Relaxed point defects in ScNbO4 (P2/c)

Each is one defect in a periodic cell, named by the atoms that it adds and removes. Nearby atoms may have rearranged, and its site needn't be the most stable one. Unless it was free, the lattice is the bulk crystal's, which may come from another functional.

Sc in place of one Nb atom (Nb39O160Sc41, charge -2), relaxed in r2SCAN:
240
Lattice="-14.5506 0 5.1156 -9.5558 -11.3769 -5.0761 9.5558 -11.3769 5.0761" pbc="T T T"
Nb -7.167 -13.17 -3.807
Sc -9.56 -10.322 -3.794
O -10.729 -12.004 -2.977
O -5.901 -12.012 -3.004
O -6.12 -14.824 -2.853
O -10.952 -9.134 -2.846
O -6.077 -9.145 -2.816
O -8.264 -13.642 -2.214
O -13.296 -10.762 -2.059
O -8.47 -10.784 -2.067
O -8.287 -7.987 -2.106
Sc -4.802 -18.109 -1.26
Nb -12.033 -15.28 -1.251
Nb -7.214 -15.284 -1.256
Nb -2.404 -15.273 -1.271
Sc -9.617 -12.422 -1.255
Sc -4.818 -12.389 -1.255
Nb -7.235 -9.545 -1.298
Sc -9.599 -6.75 -1.261
Sc -4.841 -6.733 -1.316
Sc -14.442 -12.432 -1.249
Nb -12.03 -9.598 -1.249
O -1.165 -16.437 -0.469
O -1.123 -10.751 -0.463
O -1.109 -5.061 -0.457
O -10.767 -16.441 -0.446
O -5.954 -16.445 -0.443
O -20.415 -10.783 -0.432
O -15.589 -10.762 -0.439
O -10.768 -10.756 -0.434
O -5.957 -10.746 -0.447
O -5.95 -5.052 -0.418
O -6.166 -19.32 -0.31
O -1.363 -19.318 -0.311
O -15.806 -13.633 -0.292
O -10.979 -13.636 -0.294
O -6.162 -13.634 -0.307
O -1.353 -13.621 -0.326
O -15.79 -7.954 -0.3
O -10.98 -7.952 -0.296
O -6.135 -7.954 -0.263
O -1.328 -7.941 -0.324
O -1.322 -2.24 -0.312
O -3.501 -20.508 0.328
O -13.132 -14.815 0.337
O -8.309 -14.822 0.334
O -3.498 -14.81 0.326
O -17.933 -9.134 0.348
O -13.125 -9.132 0.347
O -3.472 -9.131 0.319
O -3.47 -3.439 0.331
O -8.278 -9.152 0.394
O -8.519 -17.697 0.467
O -3.709 -17.693 0.472
O -22.983 -12.012 0.506
O -18.155 -12.004 0.479
O -13.337 -12.011 0.48
O -8.528 -12.022 0.486
O -3.698 -12.002 0.469
O -13.333 -6.319 0.48
O -8.515 -6.322 0.49
O -3.691 -6.31 0.46
Sc 0.016 -16.092 1.236
Sc -4.844 -21.721 1.286
Nb -7.262 -18.855 1.287
Nb -2.44 -18.854 1.283
Sc 2.389 -18.873 1.269
Sc -14.494 -16.034 1.293
Sc -9.675 -16.028 1.294
Sc -4.851 -16.021 1.288
Nb -16.905 -13.162 1.305
Nb -12.074 -13.171 1.301
Nb -7.251 -13.17 1.29
Nb -2.436 -13.169 1.279
Nb 2.389 -13.154 1.269
Sc -19.325 -10.322 1.296
Sc -14.485 -10.345 1.292
Sc -9.652 -10.341 1.297
Sc -4.868 -10.325 1.256
Sc -0.027 -10.332 1.267
Nb -16.888 -7.477 1.295
Nb -12.067 -7.478 1.291
Nb -7.25 -7.49 1.293
Nb -2.441 -7.468 1.258
Nb 2.389 -7.477 1.269
Sc -9.655 -4.651 1.284
Sc -4.835 -4.657 1.285
Sc -0.021 -4.649 1.276
Nb -7.255 -1.794 1.277
Nb -2.424 -1.785 1.273
O -15.638 -17.687 2.118
O -10.814 -17.699 2.088
O -5.996 -17.696 2.098
O -1.2 -17.699 2.112
O 3.714 -17.623 2.124
O -15.633 -12.007 2.113
O -10.817 -12.006 2.115
O -5.999 -12 2.102
O -1.169 -12.004 2.083
O 3.65 -11.988 2.083
O -15.62 -6.316 2.106
O -10.81 -6.32 2.111
O -5.991 -6.316 2.11
O -1.168 -6.314 2.083
O 3.647 -6.315 2.084
O -5.992 -0.634 2.098
O -6.204 -20.509 2.231
O -15.859 -14.816 2.247
O -6.209 -14.814 2.244
O -1.386 -14.823 2.217
O 3.448 -14.78 2.226
O -15.828 -9.131 2.25
O -1.379 -9.126 2.219
O 3.439 -9.124 2.224
O -11.02 -3.445 2.244
O -6.197 -3.438 2.24
O -1.377 -3.437 2.232
O -11.034 -14.818 2.253
O -11.02 -9.128 2.251
O -6.188 -9.121 2.274
O -13.194 -19.331 2.841
O -8.349 -19.329 2.874
O -3.539 -19.331 2.878
O -18.007 -13.617 2.89
O -13.176 -13.63 2.885
O -8.352 -13.634 2.884
O -3.531 -13.626 2.873
O 1.299 -13.621 2.864
O -17.965 -7.941 2.889
O -13.163 -7.943 2.888
O -8.342 -7.943 2.905
O -3.526 -7.941 2.854
O 1.292 -7.944 2.859
O -8.349 -2.259 2.872
O -3.522 -2.256 2.87
O -8.561 -22.133 3.012
O -18.22 -16.438 3.035
O -13.38 -16.43 2.996
O -8.555 -16.44 3.004
O -3.743 -16.442 3.011
O 1.076 -16.44 3.018
O -18.196 -10.753 3.023
O -13.378 -10.755 3.024
O -8.557 -10.758 3.032
O -3.744 -10.752 2.994
O 1.082 -10.75 2.998
O -18.165 -5.06 3.047
O -13.375 -5.068 3.021
O -8.563 -5.064 3.024
O -3.733 -5.069 3.016
O 1.085 -5.071 3.002
Nb -7.3 -20.975 3.827
Sc -9.73 -18.127 3.839
Sc -4.887 -18.108 3.827
Nb -7.316 -15.286 3.849
Nb -2.458 -15.286 3.805
Nb 2.358 -15.295 3.798
Sc -14.529 -12.422 3.847
Sc -9.706 -12.422 3.84
Sc -4.887 -12.408 3.827
Sc -0.067 -12.422 3.814
Sc 4.756 -12.422 3.807
Nb -16.941 -9.59 3.836
Nb -12.117 -9.594 3.838
Nb -7.293 -9.596 3.849
Nb -2.48 -9.596 3.805
Nb 2.343 -9.594 3.816
Nb 7.168 -9.59 3.818
Sc -14.526 -6.732 3.838
Sc -9.7 -6.736 3.841
Sc -4.887 -6.746 3.827
Sc -0.073 -6.736 3.813
Nb -16.925 -3.896 3.849
Nb -12.115 -3.907 3.834
Nb -7.296 -3.903 3.828
Sc -9.712 -1.045 3.833
Nb -12.094 -20.922 3.876
Sc -14.488 -18.11 3.894
Nb -12.132 -15.295 3.856
O -10.85 -16.44 4.636
O -6.03 -16.442 4.642
O -1.219 -16.44 4.649
O -1.217 -10.758 4.622
O 3.605 -10.755 4.63
O 8.423 -10.753 4.631
O -6.04 -5.069 4.638
O -11.043 -19.364 4.684
O -10.855 -10.751 4.656
O -6.03 -10.752 4.66
O -1.431 -7.943 4.749
O -10.859 -5.071 4.652
O -11.072 -13.621 4.79
O -6.242 -13.626 4.781
O -1.421 -13.634 4.77
O 3.403 -13.63 4.769
O -11.065 -7.944 4.795
O -6.247 -7.941 4.8
O -11.065 -2.265 4.792
O -13.252 -20.522 5.394
O -13.222 -14.78 5.428
O -8.387 -14.823 5.437
O -3.564 -14.814 5.41
O 1.261 -14.818 5.401
O -13.212 -9.124 5.43
O -8.394 -9.126 5.435
O -3.586 -9.121 5.38
O 1.246 -9.128 5.403
O -13.209 -3.447 5.431
O -8.396 -3.437 5.422
O -8.573 -17.699 5.542
O -13.487 -17.622 5.53
O 1.044 -12.006 5.539
O 5.859 -12.006 5.541
O -3.782 -6.316 5.544
O -13.424 -11.988 5.571
O -8.604 -12.004 5.571
O -3.775 -12 5.552
O -13.42 -6.315 5.57
O -8.605 -6.314 5.571
Sc -9.789 -16.092 6.418
Sc -4.923 -16.021 6.365
Nb -7.337 -13.169 6.375
Nb -2.522 -13.17 6.364
Sc -9.747 -10.332 6.387
Sc -4.906 -10.325 6.398
Sc -0.121 -10.341 6.357
Nb -7.333 -7.468 6.395
Nb -2.523 -7.49 6.361
Sc -9.753 -4.649 6.378
O -6.076 -12.002 7.185
O -1.245 -12.022 7.168
O -6.276 -14.81 7.328
O -1.496 -9.152 7.26
O -6.302 -9.131 7.335
O -8.42 -13.621 7.981
O -3.611 -13.634 7.962
O -8.445 -7.941 7.978
O -8.65 -10.751 8.117
O -3.816 -10.746 8.101
Sc -4.955 -12.389 8.909
